Relaxed structures from a DFT study of these cases:
- an O vacancy with added S near the interface of amorphous Al2O3 on amorphous InGaZnO4
- an O vacancy near the interface of amorphous Al2O3 on amorphous InGaZnO4

They can include metastable forms and reference structures, such as a clean host or a free molecule. Learned potentials proposed many of the starting structures, and made any amorphous part.

A periodic cell (Al52Ga20In20O157SZn20, charge +3, net moment 1 μB), relaxed in r2SCAN:
270
Lattice="11 0 0 0 11 0 0 0 25.6374" pbc="T T T"
Ga 8.33 3.708 0.079
O 7.623 9.44 0.159
O 0.295 9.881 0.246
In 2.641 3.989 0.512
Zn 3.516 0.548 0.719
O 5.792 7.162 0.682
Zn 6.874 0.056 0.855
In 9.446 9.061 1.027
O 9.041 5.204 1.143
Ga 5.742 5.277 1.091
In 3.65 7.531 1.089
O 1.448 7.712 1.133
O 5.807 3.194 1.165
In 0.044 6.134 1.183
O 3.894 5.403 1.343
O 2.986 2.205 1.647
Zn 0.135 2.874 1.588
O 9.175 3.012 1.604
O 3.355 9.805 1.605
O 0.261 0.961 1.683
Zn 1.483 9.62 1.85
O 0.985 4.473 2.171
O 5.743 0.273 2.416
O 8.726 10.597 2.404
O 9.648 7.497 2.489
Ga 5.825 2.117 2.584
O 6.435 5.534 2.864
Zn 8.446 5.839 3.006
Ga 10.308 0.27 3.083
O 4.325 7.711 3.096
Ga 2.84 2.045 3.464
O 0.358 9.716 3.455
In 4.249 9.89 3.533
Zn 8.909 2.902 3.559
O 7.26 2.044 3.707
O 1.052 6.721 3.653
O 4.608 2.686 3.878
Zn 4.986 4.716 3.95
Ga 10.72 7.958 3.948
Ga 1.343 4.89 3.973
O 2.86 0.371 4.155
In 7.359 10.928 4.157
O 9.399 4.584 4.266
Zn 2.875 7.127 4.253
In 6.037 7.343 4.302
O 1.618 3.033 4.368
O 10.115 1.475 4.453
O 6.007 9.406 4.523
O 3.209 5.203 4.551
O 7.943 6.917 4.965
Zn 1.551 10.175 5.012
O 2.927 8.841 5.104
Ga 5.642 2.465 5.535
O 6.173 4.241 5.495
O 8.789 10.106 5.458
Zn 0.113 3.011 5.651
O 10.647 8.149 5.736
O 6.562 0.958 5.907
O 0.846 4.975 5.894
In 8.285 5.016 5.953
O 5.025 6.844 6.107
In 2.767 4.131 6.398
In 9.785 0.587 6.486
O 4.071 2.387 6.568
In 8.667 8.286 6.574
Zn 0.277 6.593 6.748
O 0.836 10.792 6.708
In 3.855 8.325 6.92
O 9.674 2.689 6.968
Zn 2.671 0.968 7.065
O 1.463 2.607 7.172
Zn 5.626 5.43 7.333
O 4.116 10.431 7.28
O 9.375 6.349 7.367
O 1.725 7.746 7.606
In 6.314 10.848 7.62
O 7.381 4.469 7.759
O 7.013 8.849 7.755
Ga 0.807 9.362 7.912
O 8.398 0.441 8.101
O 3.981 4.559 8.056
In 8.025 2.582 8.41
Ga 4.364 2.737 8.521
O 6.018 1.896 8.57
O 10.096 9.083 8.589
In 0.207 3.102 8.761
Zn 8.427 5.611 8.97
O 4.169 8.362 9.034
O 3.277 1.217 9.064
O 5.94 6.165 9.22
Ga 3.841 10.268 9.187
O 10.935 1.113 9.345
O 1.935 9.822 9.369
O 9.408 3.919 9.555
Zn 2.245 7.672 9.572
In 6.287 8.207 9.619
O 5.657 10.425 9.8
In 9.328 10.987 9.953
Zn 1.599 0.617 10.087
O 1.618 3.894 10.074
Ga 9.966 7.924 10.091
Ga 4.688 5.316 10.241
O 8.287 7.112 10.209
O 0.478 6.957 10.349
O 4.554 3.446 10.354
Zn 6.054 1.32 10.5
O 7.995 1.638 10.463
O 3.184 6.413 10.72
Ga 2.921 3.047 11.167
O 9.673 9.366 11.261
In 8.993 3.133 11.502
In 1.3 5.413 11.556
O 2.388 1.376 11.654
O 3.415 9.32 11.829
Zn 7.461 6.386 11.945
Ga 4.247 7.505 11.938
O 5.416 5.919 11.953
O 5.933 8.47 11.956
O 5.239 1.212 12.215
O 10.848 3.447 12.316
Zn 5.04 10.319 12.329
S 10.2 0.977 12.477
O 8.088 4.666 12.456
O 2.807 4.229 12.556
Ga 1.345 1.236 13.117
Ga 9.785 8.928 13.064
O 8.306 7.747 13.251
Ga 2.342 9.052 13.329
Zn 4.357 4.919 13.4
O 0.56 8.264 13.355
O 0.442 5.542 13.492
O 3.283 7.28 13.476
Ga 5.907 2.028 13.676
O 7.753 2.187 13.77
Ga 6.694 8.448 13.785
O 5.845 3.84 14.014
O 1.689 10.695 13.961
Al 0.055 3.919 14.091
Al 7.729 4.042 14.074
O 6.255 10.192 14.078
O 1.061 2.474 14.364
Al 0.633 6.916 14.526
O 9.504 9.965 14.562
In 9.259 1.128 14.892
O 9.426 3.716 14.866
O 7.483 5.539 15.076
O 3.175 9.158 15.122
O 5.767 7.58 15.239
Al 3.655 7.448 15.311
O 5.307 1.442 15.369
O 4.133 5.667 15.378
O 10.229 7.22 15.525
O 1.954 6.715 15.631
Al 2.036 10.371 15.711
Al 6.177 10.927 15.677
Al 5.837 5.681 15.837
O 3.077 3.401 15.89
O 0.651 4.259 15.98
Al 8.684 6.487 16.003
Al 9.869 8.959 15.984
Al 1.446 2.504 16.12
Al 2.419 5.034 16.084
O 7.813 0.339 16.262
O 2.272 0.968 16.331
Al 4.625 2.765 16.407
O 8.236 8.233 16.351
O 0.486 9.647 16.354
O 10.575 1.896 16.558
Al 9.872 3.627 16.682
O 5.781 4.089 16.789
O 5.563 9.732 16.821
Al 6.569 8.211 16.935
O 9.001 5.193 17.198
O 8.143 2.843 17.293
O 3.939 7.625 17.292
O 6.672 6.378 17.393
Al 7.327 4.369 17.604
O 2.728 10.095 17.693
Al 7.91 1.186 17.814
Al 4.211 9.269 17.845
O 4.323 1.912 17.907
O 2.325 5.242 17.867
Al 2.662 1.032 18.143
O 1.577 2.573 18.078
Al 0.957 9.545 18.065
Al 2.72 6.869 18.334
O 10.427 3.625 18.517
O 1.274 7.844 18.467
Al 10.917 1.788 18.603
O 10.162 9.1 18.563
O 6.513 0.541 18.689
O 6.814 8.493 18.726
O 0.894 0.177 18.819
O 9.341 0.852 18.794
Al 1.2 4.239 18.822
Al 7.234 6.773 19.153
O 7.484 4.737 19.339
Al 10.666 7.466 19.304
Al 5.128 1.521 19.445
Al 9.416 4.959 19.394
O 8.988 6.773 19.388
O 4.596 9.347 19.635
O 0.182 5.709 19.664
Al 9.491 10.322 19.657
Al 6.424 9.957 19.794
O 3.382 0.897 19.879
O 3.514 6.72 19.898
O 0.495 1.907 20.422
O 5.954 2.821 20.45
O 2.074 4.098 20.388
O 5.991 6.394 20.374
O 8.024 10.183 20.551
Al 1.032 0.193 20.695
Al 4.867 7.757 20.733
Al 6.13 4.636 20.795
O 5.596 0.354 20.92
O 0.15 8.01 20.95
O 2.177 9.804 20.885
O 9.634 4.342 21.039
Al 2.972 5.489 21.04
Al 3.838 10.518 20.957
O 10.517 10.317 21.062
Al 1.426 2.872 21.513
O 6.21 8.778 21.468
Al 0.058 5.471 21.646
O 4.387 4.61 21.696
Al 6.515 1.685 21.777
Al 1.762 8.262 21.826
O 1.673 6.379 21.882
O 3.643 8.129 22.033
Al 7.629 9.534 22.145
O 8.193 2.126 22.316
O 7.146 4.734 22.314
Al 8.71 3.871 22.414
O 1.015 0.507 22.52
O 2.804 2.359 22.523
O 0.622 3.965 22.609
O 9.975 6.155 22.808
O 3.91 10.858 22.8
Al 4.178 3.364 22.95
Al 10.658 10.215 22.869
O 9.118 9.066 22.966
O 5.614 2.331 23.161
O 7.061 10.986 23.155
Al 2.501 0.785 23.337
O 0.861 8.909 23.314
Al 6.645 5.715 23.709
O 5.096 6.398 23.663
Al 9.384 7.452 23.703
Al 4.198 7.847 23.662
Al 8.383 1.145 23.819
Al 5.358 10.755 23.821
O 9.335 3.817 24.116
O 9.949 0.392 24.161
O 7.678 7.107 24.161
Al 0.128 3.935 24.279
O 5.4 9.054 24.272
O 4.093 3.459 24.707
O 2.87 7.988 24.767
O 2.131 0.507 24.989
Al 1.093 8.373 25.031
Al 5.708 2.577 25.066
O 6.732 4.59 25.11
O 7.553 1.927 25.19
O 1.047 5.106 25.21
O 10.318 7.606 25.223
Al 6.629 8.142 25.175
O 5.223 0.753 25.29
O 0.471 2.522 25.261
Al 0.395 0.712 25.471

A periodic cell (Al52Ga20In20O157SZn20, charge +4), relaxed in r2SCAN:
270
Lattice="11 0 0 0 11 0 0 0 25.6374" pbc="T T T"
Ga 8.295 3.749 0.242
O 7.575 9.475 0.238
O 0.286 9.921 0.24
In 2.593 3.967 0.483
O 5.694 7.173 0.626
Zn 6.951 0.235 0.73
Zn 3.546 0.561 0.696
Ga 5.696 5.29 1.05
In 9.423 9.118 1.039
O 8.988 5.315 1.057
In 3.582 7.526 1.087
O 1.41 7.736 1.146
O 5.846 3.247 1.159
In 10.974 6.16 1.156
O 3.849 5.388 1.362
O 9.12 2.782 1.619
Zn 0.042 2.906 1.632
O 3.337 9.842 1.622
O 0.386 0.984 1.732
O 3.066 2.226 1.654
Zn 1.463 9.666 1.843
O 0.924 4.507 2.191
O 5.811 0.322 2.39
O 8.753 10.672 2.421
O 9.631 7.559 2.508
Ga 5.772 2.159 2.564
O 6.403 5.598 2.835
Zn 8.433 5.858 2.89
Ga 10.334 0.337 3.076
O 4.31 7.74 3.086
Ga 2.824 2.077 3.452
Zn 8.858 2.919 3.519
O 0.361 9.764 3.478
In 4.258 9.944 3.507
O 1.036 6.771 3.713
O 7.144 2.175 3.805
O 4.577 2.76 3.872
Zn 4.931 4.774 3.873
Ga 1.307 4.93 3.974
Ga 10.701 8.018 3.954
In 7.344 10.989 4.114
O 2.905 0.436 4.223
O 9.366 4.621 4.199
Zn 2.859 7.177 4.238
In 6.038 7.392 4.26
O 1.631 3.074 4.391
O 10.104 1.53 4.465
O 5.996 9.459 4.524
O 3.182 5.261 4.555
O 7.934 6.984 4.949
Zn 1.562 10.231 4.998
O 2.927 8.885 5.083
O 8.759 10.138 5.426
Ga 5.705 2.52 5.458
O 6.132 4.348 5.476
Zn 0.14 3.019 5.668
O 10.632 8.203 5.758
O 6.627 1.031 5.945
O 0.826 4.995 5.912
In 8.294 5.092 5.878
O 5.033 6.893 6.081
In 9.778 0.598 6.442
In 2.784 4.171 6.384
In 8.638 8.328 6.534
O 4.131 2.457 6.563
Zn 0.27 6.633 6.727
O 0.839 10.845 6.703
In 3.865 8.368 6.884
Zn 2.715 1.022 7.012
O 9.737 2.69 7.012
O 1.511 2.664 7.222
Zn 5.635 5.444 7.242
O 4.135 10.471 7.246
O 9.349 6.389 7.351
O 1.729 7.788 7.582
In 6.33 10.87 7.596
O 7.393 4.474 7.669
O 7.02 8.879 7.745
Ga 0.816 9.404 7.885
O 8.428 0.455 8.094
O 4.004 4.616 8.084
In 8.027 2.579 8.339
Ga 4.379 2.754 8.509
O 6.037 1.926 8.606
O 10.121 9.15 8.617
In 0.19 3.138 8.777
Zn 8.335 5.678 8.915
O 3.296 1.236 9.046
O 4.191 8.386 8.998
O 6.013 6.173 9.148
Ga 3.856 10.304 9.141
O 1.96 9.859 9.346
O 10.959 1.19 9.469
O 9.328 3.968 9.532
Zn 2.268 7.744 9.539
In 6.299 8.244 9.602
O 5.664 10.434 9.767
In 9.37 10.997 9.936
Zn 1.648 0.647 10.093
Ga 4.688 5.324 10.119
Ga 9.998 7.978 10.098
O 1.478 3.897 10.241
O 8.316 7.165 10.196
O 4.513 3.465 10.34
O 0.523 7.027 10.34
Zn 6.047 1.284 10.498
O 8.001 1.591 10.47
O 3.226 6.452 10.651
Ga 2.906 3.088 11.205
O 9.772 9.431 11.299
In 8.719 3.24 11.404
In 1.413 5.57 11.576
O 2.453 1.382 11.681
O 5.456 5.901 11.852
Zn 7.453 6.44 11.924
Ga 4.291 7.501 11.905
O 5.954 8.467 11.933
O 3.407 9.29 11.867
O 5.257 1.189 12.22
Zn 5.016 10.302 12.372
O 10.473 2.852 12.465
O 8.177 4.776 12.522
S 10.333 1.18 12.579
O 2.844 4.304 12.563
Ga 9.821 8.838 13.055
Ga 1.535 1.125 13.207
O 8.3 7.748 13.219
O 0.57 8.083 13.323
Zn 4.434 4.946 13.378
O 0.326 5.365 13.391
O 3.342 7.187 13.437
Ga 2.334 8.925 13.355
Ga 5.939 2.006 13.677
O 7.792 2.178 13.702
Ga 6.703 8.436 13.806
O 5.902 3.827 13.942
O 1.62 10.548 13.997
Al 7.764 4.046 14.098
O 6.237 10.177 14.077
Al 0.034 3.808 14.162
O 1.198 2.488 14.303
Al 0.57 6.723 14.499
O 9.578 9.91 14.521
In 9.235 1.044 14.918
O 9.412 3.681 14.905
O 7.492 5.522 15.096
O 3.168 9.068 15.111
O 5.786 7.56 15.236
Al 3.669 7.375 15.314
O 5.339 1.436 15.37
O 4.185 5.614 15.366
O 1.958 6.595 15.526
O 10.201 7.114 15.511
Al 6.149 10.892 15.691
Al 2.043 10.269 15.775
O 3.111 3.331 15.877
Al 5.869 5.666 15.884
Al 9.903 8.88 15.945
O 0.669 4.194 15.975
Al 1.465 2.446 16.113
Al 2.486 4.966 16.065
Al 8.653 6.434 16.102
O 7.803 0.247 16.253
O 2.277 0.905 16.299
O 8.269 8.221 16.364
O 0.488 9.55 16.405
O 10.584 1.824 16.456
Al 4.637 2.718 16.453
Al 9.83 3.506 16.715
O 5.791 4.056 16.804
O 5.535 9.688 16.811
Al 6.597 8.213 16.951
O 8.967 5.084 17.237
O 8.113 2.728 17.265
O 3.931 7.561 17.283
O 6.717 6.382 17.386
Al 7.32 4.242 17.66
O 2.735 10.054 17.661
Al 7.904 1.079 17.827
O 2.473 5.167 17.831
O 4.315 1.861 17.94
Al 4.203 9.202 17.861
O 1.565 2.527 18.052
Al 0.968 9.507 18.135
Al 2.654 0.98 18.157
Al 2.747 6.8 18.375
O 10.359 3.458 18.516
O 1.384 7.863 18.585
O 6.49 0.476 18.675
Al 10.919 1.726 18.673
Al 1.189 4.23 18.702
O 6.805 8.479 18.731
O 10.23 9.041 18.672
O 0.921 0.16 18.832
O 9.357 0.75 18.763
O 0.148 5.675 19
Al 7.232 6.76 19.171
Al 9.466 4.979 19.263
Al 10.712 7.387 19.312
O 7.499 4.678 19.359
O 8.974 6.774 19.367
Al 5.117 1.456 19.496
O 4.569 9.274 19.64
Al 9.485 10.257 19.707
Al 6.398 9.923 19.823
O 3.347 0.816 19.895
O 3.493 6.672 19.965
O 1.937 4.174 20.368
O 5.974 6.347 20.353
O 0.479 1.88 20.454
O 5.982 2.756 20.465
O 7.999 10.166 20.557
Al 1.007 0.161 20.736
Al 6.168 4.578 20.797
Al 4.87 7.715 20.765
O 5.57 0.298 20.907
O 2.08 9.707 20.855
O 9.774 4.647 20.99
O 0.127 7.418 21.049
Al 3.778 10.413 20.975
Al 2.984 5.42 21.083
O 10.471 10.345 21.114
Al 1.336 2.939 21.511
O 6.225 8.734 21.477
O 4.413 4.548 21.672
Al 6.6 1.612 21.825
Al 1.694 8.162 21.813
Al 0.067 5.703 21.87
O 3.632 8.213 22.018
O 1.838 6.261 22.143
O 8.259 2.297 22.248
Al 7.604 9.585 22.178
O 7.192 4.823 22.306
Al 8.842 4.112 22.406
O 1.028 0.452 22.546
O 2.733 2.412 22.514
O 0.503 3.966 22.65
O 3.883 10.884 22.787
Al 4.169 3.332 22.935
Al 10.623 10.229 22.898
O 7.021 0.087 23.048
O 9.085 9.055 23.011
O 5.621 2.341 23.149
O 9.815 5.909 23.134
Al 2.497 0.82 23.329
O 0.787 8.843 23.288
O 5.038 6.434 23.61
Al 6.6 5.755 23.698
Al 4.17 7.92 23.654
Al 9.303 7.442 23.782
Al 5.368 10.831 23.774
Al 8.677 1.649 23.867
O 10.008 0.511 24.193
O 9.322 3.507 24.182
O 7.598 7.155 24.196
Al 0.104 3.938 24.335
O 5.388 9.118 24.256
O 4.084 3.478 24.695
O 2.847 8.047 24.775
O 2.156 0.53 24.988
Al 5.718 2.62 25.034
Al 1.065 8.401 25.028
O 6.712 4.61 25.083
O 7.523 1.948 25.212
O 1.012 5.155 25.213
O 10.287 7.662 25.246
Al 6.582 8.217 25.201
O 5.212 0.8 25.271
O 0.592 2.583 25.344
Al 0.447 0.754 25.499

A periodic cell (Al52Ga20In20O157SZn20, charge +2), relaxed in r2SCAN:
270
Lattice="11 0 0 0 11 0 0 0 25.6374" pbc="T T T"
O 7.567 9.49 0.226
O 0.273 9.925 0.236
Ga 8.301 3.767 0.304
In 2.577 3.964 0.497
Zn 6.962 0.267 0.698
Zn 3.544 0.56 0.683
O 5.689 7.198 0.652
In 9.407 9.107 1.038
Ga 5.691 5.314 1.059
O 8.968 5.348 1.082
In 3.571 7.527 1.089
O 1.391 7.735 1.149
O 5.841 3.249 1.164
In 10.947 6.158 1.166
O 3.839 5.395 1.342
O 9.092 2.683 1.601
Zn 10.998 2.914 1.631
O 3.323 9.858 1.634
O 0.411 0.987 1.734
O 3.08 2.216 1.66
Zn 1.448 9.666 1.839
O 0.925 4.499 2.192
O 5.817 0.312 2.373
O 8.764 10.648 2.426
O 9.632 7.576 2.53
Ga 5.765 2.148 2.558
O 6.39 5.592 2.848
Zn 8.437 5.855 2.92
Ga 10.337 0.343 3.057
O 4.272 7.742 3.095
Ga 2.83 2.057 3.455
Zn 8.838 2.931 3.485
O 0.373 9.773 3.493
In 4.237 9.927 3.522
O 1.021 6.754 3.74
O 7.135 2.16 3.809
O 4.582 2.737 3.882
Zn 4.956 4.744 3.917
Ga 1.319 4.916 3.978
Ga 10.707 8.028 3.969
In 7.338 10.961 4.085
O 9.369 4.595 4.243
O 2.906 0.429 4.269
Zn 2.842 7.17 4.269
In 6.011 7.367 4.255
O 1.635 3.059 4.383
O 10.097 1.516 4.461
O 5.989 9.434 4.504
O 3.194 5.245 4.566
O 7.917 6.956 4.939
Zn 1.551 10.217 5.037
O 2.921 8.876 5.143
O 8.742 10.09 5.403
Ga 5.757 2.494 5.452
O 6.163 4.316 5.503
Zn 0.129 2.999 5.645
O 10.649 8.21 5.779
O 6.643 0.975 5.931
O 0.851 4.955 5.936
In 8.262 5.067 5.907
O 5.061 6.886 6.113
In 9.752 0.565 6.402
In 2.816 4.122 6.372
In 8.619 8.287 6.512
O 4.181 2.418 6.559
Zn 0.276 6.604 6.715
O 0.795 10.807 6.742
In 3.876 8.342 6.924
Zn 2.802 0.98 6.983
O 9.789 2.626 7.043
O 1.554 2.569 7.175
Zn 5.656 5.434 7.304
O 9.365 6.397 7.332
O 4.166 10.453 7.28
O 1.727 7.74 7.636
In 6.362 10.872 7.624
O 7.446 4.479 7.75
O 7.052 8.875 7.786
Ga 0.814 9.355 7.902
O 8.464 0.439 8.092
O 4.017 4.575 8.067
In 8.095 2.61 8.405
Ga 4.429 2.747 8.505
O 6.082 1.911 8.593
In 0.299 3.101 8.738
O 10.161 9.155 8.747
Zn 8.491 5.663 8.954
O 4.194 8.384 9.042
O 3.324 1.242 9.075
O 6.012 6.182 9.208
Ga 3.883 10.299 9.178
O 1.971 9.865 9.334
O 9.536 4.002 9.525
Zn 2.286 7.688 9.588
In 6.322 8.223 9.639
O 10.904 1.319 9.845
O 5.699 10.444 9.807
In 9.354 10.958 9.929
Zn 1.654 0.618 10.08
O 1.632 3.937 10.128
Ga 4.753 5.316 10.212
Ga 10.043 7.989 10.239
O 8.371 7.145 10.256
O 8.088 1.697 10.415
O 4.59 3.455 10.359
Zn 6.143 1.34 10.512
O 0.561 7.018 10.469
O 3.251 6.398 10.713
Ga 2.953 3.051 11.157
In 9.35 3.07 11.404
O 9.799 9.477 11.416
In 1.393 5.448 11.644
O 2.403 1.383 11.69
O 3.362 9.3 11.815
O 5.501 5.911 11.942
Zn 7.561 6.281 11.937
Ga 4.268 7.503 11.931
O 5.911 8.493 11.932
O 5.188 1.192 12.163
Zn 4.998 10.3 12.317
O 8.324 4.577 12.408
O 0.091 3.014 12.451
O 2.859 4.188 12.605
S 8.717 0.954 13.045
Ga 1.178 1.437 13.004
O 8.283 7.71 13.228
Ga 9.787 8.839 13.183
Ga 2.22 9.027 13.254
Zn 4.418 4.96 13.385
O 3.287 7.24 13.441
O 0.534 8.106 13.387
O 7.623 2.141 13.49
O 0.354 5.403 13.513
Ga 5.736 2.024 13.649
Ga 6.678 8.426 13.764
O 1.378 10.725 13.777
O 5.93 3.812 13.94
Al 7.792 4.04 14.008
O 6.209 10.168 14.062
Al 0.012 3.775 14.171
O 0.81 2.2 14.572
Al 0.571 6.772 14.584
O 9.603 9.694 14.778
O 9.357 3.577 14.906
O 7.49 5.526 15.013
O 3.047 9.188 14.999
O 5.748 7.562 15.201
In 9.674 0.725 15.26
O 4.156 5.641 15.33
Al 3.628 7.456 15.279
O 5.323 1.425 15.368
Al 1.923 10.427 15.544
O 1.968 6.654 15.591
O 10.248 7.074 15.69
Al 6.207 10.895 15.668
O 3.087 3.33 15.827
Al 5.852 5.647 15.824
O 0.673 4.19 15.992
Al 2.486 4.992 16.06
Al 8.636 6.404 16.077
Al 1.468 2.469 16.216
O 7.834 0.266 16.292
O 2.286 0.917 16.334
Al 9.928 8.782 16.306
O 8.221 8.134 16.414
O 0.538 9.663 16.393
Al 4.607 2.704 16.455
O 10.593 1.817 16.732
O 5.763 4.039 16.75
Al 9.746 3.482 16.757
O 5.548 9.694 16.77
Al 6.538 8.168 16.929
O 8.899 5.058 17.212
O 3.911 7.634 17.246
O 8.058 2.733 17.34
O 6.633 6.329 17.365
Al 7.254 4.26 17.671
O 2.5 5.184 17.826
O 2.808 10.132 17.786
Al 7.859 1.082 17.872
Al 4.248 9.25 17.878
O 4.313 1.889 17.965
O 1.595 2.559 18.103
Al 1.094 9.571 18.096
Al 2.671 0.986 18.201
Al 2.742 6.837 18.35
O 10.165 9.039 18.424
O 10.335 3.486 18.547
O 1.369 7.907 18.542
O 6.443 0.452 18.682
Al 10.884 1.749 18.699
Al 1.169 4.277 18.689
O 6.722 8.449 18.711
O 0.885 0.174 18.845
O 9.314 0.75 18.802
O 0.117 5.712 18.879
Al 9.457 5.017 19.245
Al 7.197 6.743 19.161
O 8.943 6.806 19.313
Al 10.705 7.392 19.262
O 7.464 4.715 19.361
Al 5.11 1.462 19.53
Al 9.484 10.214 19.645
O 4.568 9.289 19.666
Al 6.378 9.904 19.837
O 3.346 0.849 19.941
O 3.459 6.705 19.956
O 1.884 4.225 20.369
O 5.943 6.352 20.36
O 0.454 1.886 20.471
O 5.995 2.765 20.469
O 8.007 10.091 20.515
Al 0.984 0.164 20.735
Al 6.146 4.591 20.816
Al 4.852 7.723 20.778
O 2.063 9.717 20.84
O 5.581 0.306 20.924
O 9.772 4.698 20.967
O 0.108 7.453 20.987
Al 3.758 10.406 20.991
Al 2.953 5.455 21.09
O 10.465 10.3 21.063
Al 1.299 2.978 21.503
O 6.214 8.734 21.485
O 4.379 4.543 21.649
Al 6.607 1.63 21.845
Al 0.058 5.769 21.838
Al 1.657 8.153 21.783
O 3.616 8.25 22.015
O 1.828 6.278 22.171
Al 7.595 9.588 22.166
O 8.266 2.329 22.261
O 7.186 4.842 22.314
Al 8.864 4.179 22.41
O 1 0.434 22.539
O 2.689 2.432 22.516
O 0.452 3.979 22.649
O 3.863 10.908 22.787
Al 4.139 3.344 22.932
Al 10.605 10.217 22.875
O 7.003 0.087 23.03
O 9.072 9.068 23.01
O 5.605 2.37 23.141
O 9.792 5.932 23.113
Al 2.466 0.832 23.319
O 0.765 8.836 23.279
O 5.021 6.443 23.583
Al 4.148 7.917 23.648
Al 6.577 5.767 23.708
Al 9.282 7.453 23.784
Al 5.355 10.835 23.765
Al 8.706 1.714 23.884
O 10.004 0.53 24.188
O 9.316 3.54 24.209
O 7.578 7.171 24.199
Al 0.1 3.953 24.341
O 5.363 9.127 24.258
O 4.063 3.481 24.694
O 2.833 8.061 24.782
O 2.143 0.537 24.98
Al 5.716 2.646 25.028
Al 1.048 8.399 25.022
O 6.697 4.62 25.094
O 7.505 1.959 25.191
O 1.001 5.166 25.222
O 10.272 7.668 25.243
Al 6.559 8.23 25.208
O 5.201 0.814 25.255
O 0.592 2.592 25.346
Al 0.438 0.758 25.501
